Relaxed structures from a DFT study of the etch step (*Ge)2(*GeCl)GeCl + HF(g) → (*Ge)2GeClF + *GeHCl (HF breaking the Ge-Ge dimer bond) on Ge(100)-(2×1), with one Cl on each dimer atom

They can include metastable forms, forms that only their symmetry keeps from distorting, and reference structures, such as a clean host or a free molecule. Many lattices were held, and may come from another functional. Learned potentials proposed many of the starting structures, and made any amorphous part.

A slab (8 Cl, 1 F, 56 Ge and 17 H atoms), relaxed in r2SCAN+rVV10 with the first 32 atoms held:
82
Lattice="11.3135 0 0 0 11.3135 0 0 0 25" pbc="T T F"
H 3.676 0.848 6.005
H 9.331 0.846 6
H 4.809 1.98 6.005
H 10.467 1.982 6
H 0.846 3.674 6
H 6.505 3.676 6.005
H 1.982 4.811 6
H 7.637 4.809 6.005
H 3.674 6.503 6
H 9.333 6.505 6.005
H 4.811 7.639 6
H 10.465 7.637 6.005
H 0.848 9.333 6.005
H 6.503 9.331 6
H 1.98 10.465 6.005
H 7.639 10.467 6
Ge 2.828 0 6.937
Ge 8.485 0 6.937
Ge 0 2.828 6.937
Ge 5.657 2.828 6.937
Ge 2.828 5.657 6.937
Ge 8.485 5.657 6.937
Ge 0 8.485 6.937
Ge 5.657 8.485 6.937
Ge 1.414 1.414 8.351
Ge 7.071 1.414 8.351
Ge 4.243 4.243 8.351
Ge 9.899 4.243 8.351
Ge 1.414 7.071 8.351
Ge 7.071 7.071 8.351
Ge 4.243 9.899 8.351
Ge 9.899 9.899 8.351
Ge 11.3 0.014 9.767
Ge 2.815 2.848 9.758
Ge 8.511 2.802 9.762
Ge 0.014 5.645 9.764
Ge 5.624 5.689 9.757
Ge 2.842 8.472 9.776
Ge 8.465 8.5 9.758
Ge 5.668 11.3 9.765
Ge 4.231 1.413 11.121
Ge 7.064 4.248 11.072
Ge 9.9 7.083 11.119
Ge 1.411 9.903 11.134
Ge 1.428 4.252 11.228
Ge 7.062 9.887 11.23
Ge 9.908 1.407 11.255
Ge 4.24 7.076 11.267
Ge 2.824 0.003 12.53
Ge 5.674 2.841 12.464
Ge 8.472 5.641 12.46
Ge 11.308 8.492 12.527
Ge 0.042 2.834 12.678
Ge 2.814 5.661 12.716
Ge 5.655 8.5 12.721
Ge 8.48 11.277 12.68
Ge 9.875 4.31 13.94
Ge 7.009 1.446 13.95
Ge 4.278 4.132 13.997
Ge 7.183 7.032 14.001
Ge 1.462 1.371 14.074
Ge 1.365 7.148 14.077
Ge 9.941 9.852 14.072
Ge 4.171 9.952 14.083
Ge 8.36 2.966 15.246
Ge 5.167 0.523 15.285
Ge 3.363 2.29 15.319
Ge 5.682 5.627 15.316
Ge 10.796 6.149 15.278
Ge 9.025 7.949 15.318
Ge 2.249 9.065 15.338
Ge 0.491 10.82 15.331
H 7.533 3.8 16.202
Cl 4.327 7.002 16.224
Cl 9.586 1.753 16.519
F 6.275 5.014 16.85
Cl 5.777 0.055 17.3
Cl 2.912 2.901 17.334
Cl 11.262 5.535 17.292
Cl 8.422 8.408 17.334
Cl 2.461 8.832 17.486
Cl 0.229 11.079 17.461

A slab (8 Cl, 1 F, 56 Ge and 17 H atoms), relaxed in r2SCAN+rVV10 with the first 32 atoms held:
82
Lattice="11.3135 0 0 0 11.3135 0 0 0 25" pbc="T T F"
H 3.676 0.848 6.005
H 9.331 0.846 6
H 4.809 1.98 6.005
H 10.467 1.982 6
H 0.846 3.674 6
H 6.505 3.676 6.005
H 1.982 4.811 6
H 7.637 4.809 6.005
H 3.674 6.503 6
H 9.333 6.505 6.005
H 4.811 7.639 6
H 10.465 7.637 6.005
H 0.848 9.333 6.005
H 6.503 9.331 6
H 1.98 10.465 6.005
H 7.639 10.467 6
Ge 2.828 0 6.937
Ge 8.485 0 6.937
Ge 0 2.828 6.937
Ge 5.657 2.828 6.937
Ge 2.828 5.657 6.937
Ge 8.485 5.657 6.937
Ge 0 8.485 6.937
Ge 5.657 8.485 6.937
Ge 1.414 1.414 8.351
Ge 7.071 1.414 8.351
Ge 4.243 4.243 8.351
Ge 9.899 4.243 8.351
Ge 1.414 7.071 8.351
Ge 7.071 7.071 8.351
Ge 4.243 9.899 8.351
Ge 9.899 9.899 8.351
Ge 11.294 0.023 9.76
Ge 8.504 2.813 9.765
Ge 2.802 2.852 9.761
Ge 0.014 5.639 9.763
Ge 5.641 5.675 9.765
Ge 2.855 8.462 9.762
Ge 8.466 8.501 9.764
Ge 5.677 11.29 9.76
Ge 4.238 1.412 11.091
Ge 7.076 4.248 11.116
Ge 9.894 7.067 11.114
Ge 1.418 9.901 11.091
Ge 9.899 1.42 11.253
Ge 1.405 4.246 11.253
Ge 4.25 7.069 11.258
Ge 7.072 9.894 11.253
Ge 2.826 0.001 12.475
Ge 5.65 2.821 12.471
Ge 8.482 5.662 12.516
Ge 0.005 8.492 12.469
Ge 11.304 2.837 12.721
Ge 2.823 5.657 12.705
Ge 5.668 8.477 12.725
Ge 8.491 11.308 12.703
Ge 1.473 1.354 14.021
Ge 6.998 1.458 14.012
Ge 4.297 4.173 14.01
Ge 1.345 7.137 14.013
Ge 9.965 9.828 14.017
Ge 4.177 9.957 14.02
Ge 9.839 4.316 14.069
Ge 7.138 7.01 14.08
Ge 5.124 0.518 15.276
Ge 3.347 2.304 15.276
Ge 7.929 3.339 15.263
Ge 6.135 5.131 15.303
Ge 10.816 6.194 15.321
Ge 9.016 7.99 15.327
Ge 2.304 9.008 15.275
Ge 0.522 10.791 15.271
Cl 0.318 5.621 17.239
Cl 0.015 0.005 17.3
Cl 5.636 0.021 17.311
Cl 8.461 2.699 17.295
Cl 2.835 2.772 17.318
Cl 5.404 5.602 17.27
F 8.529 5.673 17.286
Cl 2.829 8.532 17.312
Cl 8.461 8.746 17.264
H 8.631 4.807 17.639

A slab (8 Cl, 1 F, 56 Ge and 17 H atoms), relaxed in r2SCAN+rVV10 with the first 32 atoms held:
82
Lattice="11.3135 0 0 0 11.3135 0 0 0 25" pbc="T T F"
H 3.676 0.848 6.005
H 9.331 0.846 6
H 4.809 1.98 6.005
H 10.467 1.982 6
H 0.846 3.674 6
H 6.505 3.676 6.005
H 1.982 4.811 6
H 7.637 4.809 6.005
H 3.674 6.503 6
H 9.333 6.505 6.005
H 4.811 7.639 6
H 10.465 7.637 6.005
H 0.848 9.333 6.005
H 6.503 9.331 6
H 1.98 10.465 6.005
H 7.639 10.467 6
Ge 2.828 0 6.937
Ge 8.485 0 6.937
Ge 0 2.828 6.937
Ge 5.657 2.828 6.937
Ge 2.828 5.657 6.937
Ge 8.485 5.657 6.937
Ge 0 8.485 6.937
Ge 5.657 8.485 6.937
Ge 1.414 1.414 8.351
Ge 7.071 1.414 8.351
Ge 4.243 4.243 8.351
Ge 9.899 4.243 8.351
Ge 1.414 7.071 8.351
Ge 7.071 7.071 8.351
Ge 4.243 9.899 8.351
Ge 9.899 9.899 8.351
Ge 11.291 0.019 9.761
Ge 2.811 2.848 9.764
Ge 8.501 2.809 9.766
Ge 0.023 5.637 9.759
Ge 5.639 5.671 9.766
Ge 2.854 8.457 9.761
Ge 8.459 8.513 9.762
Ge 5.674 11.301 9.763
Ge 4.244 1.419 11.113
Ge 7.064 4.234 11.116
Ge 9.9 7.074 11.088
Ge 1.415 9.895 11.089
Ge 9.893 1.414 11.253
Ge 1.419 4.243 11.253
Ge 4.245 7.064 11.258
Ge 7.065 9.909 11.254
Ge 5.649 2.829 12.518
Ge 8.492 5.662 12.467
Ge -0.001 8.485 12.469
Ge 2.823 11.305 12.469
Ge 8.474 0.01 12.722
Ge 0.005 2.821 12.702
Ge 2.835 5.647 12.725
Ge 5.653 8.492 12.706
Ge 1.484 1.345 14.014
Ge 9.852 4.313 14.008
Ge 7.139 7.016 14.004
Ge 1.353 7.137 14.018
Ge 9.96 9.838 14.015
Ge 4.177 9.97 14.02
Ge 6.996 1.473 14.072
Ge 4.301 4.177 14.08
Ge 5.118 0.501 15.329
Ge 3.32 2.299 15.327
Ge 7.97 3.387 15.26
Ge 6.181 5.18 15.299
Ge 10.792 6.187 15.271
Ge 9.008 7.965 15.269
Ge 2.303 9.01 15.275
Ge 0.518 10.791 15.27
F 5.632 2.794 17.303
Cl 2.554 2.854 17.261
Cl 8.604 2.869 17.298
Cl 11.289 5.681 17.308
Cl 5.72 5.911 17.268
Cl 2.79 8.482 17.308
Cl 8.534 8.483 17.307
Cl 5.693 11.013 17.251
Cl 11.288 11.304 17.294
H 6.503 2.711 17.649

A slab (8 Cl, 1 F, 56 Ge and 17 H atoms), relaxed in r2SCAN+rVV10 with the first 32 atoms held:
82
Lattice="11.3135 0 0 0 11.3135 0 0 0 25" pbc="T T F"
H 3.676 0.848 6.005
H 9.331 0.846 6
H 4.809 1.98 6.005
H 10.467 1.982 6
H 0.846 3.674 6
H 6.505 3.676 6.005
H 1.982 4.811 6
H 7.637 4.809 6.005
H 3.674 6.503 6
H 9.333 6.505 6.005
H 4.811 7.639 6
H 10.465 7.637 6.005
H 0.848 9.333 6.005
H 6.503 9.331 6
H 1.98 10.465 6.005
H 7.639 10.467 6
Ge 2.828 0 6.937
Ge 8.485 0 6.937
Ge 0 2.828 6.937
Ge 5.657 2.828 6.937
Ge 2.828 5.657 6.937
Ge 8.485 5.657 6.937
Ge 0 8.485 6.937
Ge 5.657 8.485 6.937
Ge 1.414 1.414 8.351
Ge 7.071 1.414 8.351
Ge 4.243 4.243 8.351
Ge 9.899 4.243 8.351
Ge 1.414 7.071 8.351
Ge 7.071 7.071 8.351
Ge 4.243 9.899 8.351
Ge 9.899 9.899 8.351
Ge 11.297 0.016 9.761
Ge 8.507 2.806 9.762
Ge 2.823 2.851 9.762
Ge 0.007 5.649 9.758
Ge 5.634 5.679 9.773
Ge 2.851 8.462 9.768
Ge 8.462 8.492 9.763
Ge 5.664 11.306 9.758
Ge 4.257 1.431 11.129
Ge 7.074 4.24 11.109
Ge 9.88 7.056 11.129
Ge 1.415 9.897 11.107
Ge 9.903 1.412 11.246
Ge 1.44 4.282 11.214
Ge 7.031 9.873 11.217
Ge 4.241 7.072 11.275
Ge 5.694 2.838 12.527
Ge 8.474 5.621 12.528
Ge 0.005 8.469 12.484
Ge 2.842 11.308 12.484
Ge 0.054 2.857 12.637
Ge 8.46 11.26 12.635
Ge 2.817 5.672 12.739
Ge 5.64 8.495 12.741
Ge 1.489 1.395 13.971
Ge 7.023 1.37 13.993
Ge 4.29 4.171 14.048
Ge 9.943 4.295 13.996
Ge 9.92 9.825 13.969
Ge 7.145 7.027 14.051
Ge 1.355 7.173 14.086
Ge 4.139 9.958 14.086
H 7.15 4.164 15.106
Ge 8.242 3.072 15.204
Ge 0.407 10.906 15.179
Ge 5.131 0.514 15.305
Ge 3.343 2.3 15.303
Ge 10.8 6.184 15.309
Ge 9.016 7.974 15.304
Ge 2.167 9.145 15.334
Ge 5.662 5.654 15.441
Cl 4.282 7.053 16.345
F 6.272 5.028 16.953
Cl 11.089 0.215 17.142
Cl 5.672 0.001 17.324
Cl 8.594 2.73 17.279
Cl 2.812 2.849 17.315
Cl 0 5.65 17.33
Cl 8.462 8.505 17.316
Cl 2.267 9.042 17.496

A slab (8 Cl, 1 F, 56 Ge and 17 H atoms), relaxed in r2SCAN+rVV10 with the first 32 atoms held:
82
Lattice="11.3135 0 0 0 11.3135 0 0 0 25" pbc="T T F"
H 3.676 0.848 6.005
H 9.331 0.846 6
H 4.809 1.98 6.005
H 10.467 1.982 6
H 0.846 3.674 6
H 6.505 3.676 6.005
H 1.982 4.81 6
H 7.637 4.809 6.005
H 3.674 6.503 6
H 9.333 6.505 6.005
H 4.81 7.639 6
H 10.465 7.637 6.005
H 0.848 9.333 6.005
H 6.503 9.331 6
H 1.98 10.465 6.005
H 7.639 10.467 6
Ge 2.828 0 6.937
Ge 8.485 0 6.937
Ge 0 2.828 6.937
Ge 5.657 2.828 6.937
Ge 2.828 5.657 6.937
Ge 8.485 5.657 6.937
Ge 0 8.485 6.937
Ge 5.657 8.485 6.937
Ge 1.414 1.414 8.351
Ge 7.071 1.414 8.351
Ge 4.243 4.243 8.351
Ge 9.899 4.243 8.351
Ge 1.414 7.071 8.351
Ge 7.071 7.071 8.351
Ge 4.243 9.899 8.351
Ge 9.899 9.899 8.351
Ge 5.677 0.005 9.763
Ge 11.291 0.022 9.766
Ge 2.828 2.832 9.758
Ge 8.508 2.805 9.781
Ge 11.307 5.637 9.763
Ge 5.64 5.674 9.762
Ge 2.846 8.467 9.76
Ge 8.483 8.485 9.76
Ge 4.275 1.446 11.15
Ge 7.066 4.246 11.122
Ge 1.414 9.901 11.103
Ge 1.375 4.191 11.195
Ge 9.867 7.036 11.152
Ge 4.242 7.069 11.24
Ge 7.122 9.937 11.196
Ge 9.906 1.408 11.279
Ge 2.829 0.016 12.477
Ge 11.297 8.486 12.476
Ge 5.692 2.873 12.573
Ge 2.75 5.624 12.603
Ge 8.439 5.619 12.575
Ge 5.688 8.561 12.602
Ge 0.017 2.809 12.744
Ge 8.505 11.296 12.743
Ge 4.135 4.186 13.991
Ge 1.334 7.079 13.953
Ge 7.127 7.177 13.991
Ge 4.235 9.977 13.953
Ge 1.477 1.294 14.084
Ge 7.063 1.473 14.08
Ge 9.839 4.249 14.083
Ge 10.02 9.836 14.083
F 6.944 4.372 15.069
Ge 5.667 5.645 15.219
Ge 2.44 8.872 15.15
Ge 5.16 0.511 15.281
Ge 3.342 2.275 15.317
Ge 10.799 6.155 15.282
Ge 9.036 7.973 15.317
Ge 0.683 10.631 15.335
Ge 8.505 2.805 15.543
Cl 9.952 1.348 16.31
H 8.008 3.301 16.892
Cl 3.103 8.205 17.095
Cl 2.84 2.812 17.344
Cl 0.02 5.652 17.314
Cl 5.549 5.756 17.349
Cl 8.496 8.475 17.343
Cl 5.669 11.291 17.312
Cl 0.625 10.681 17.505
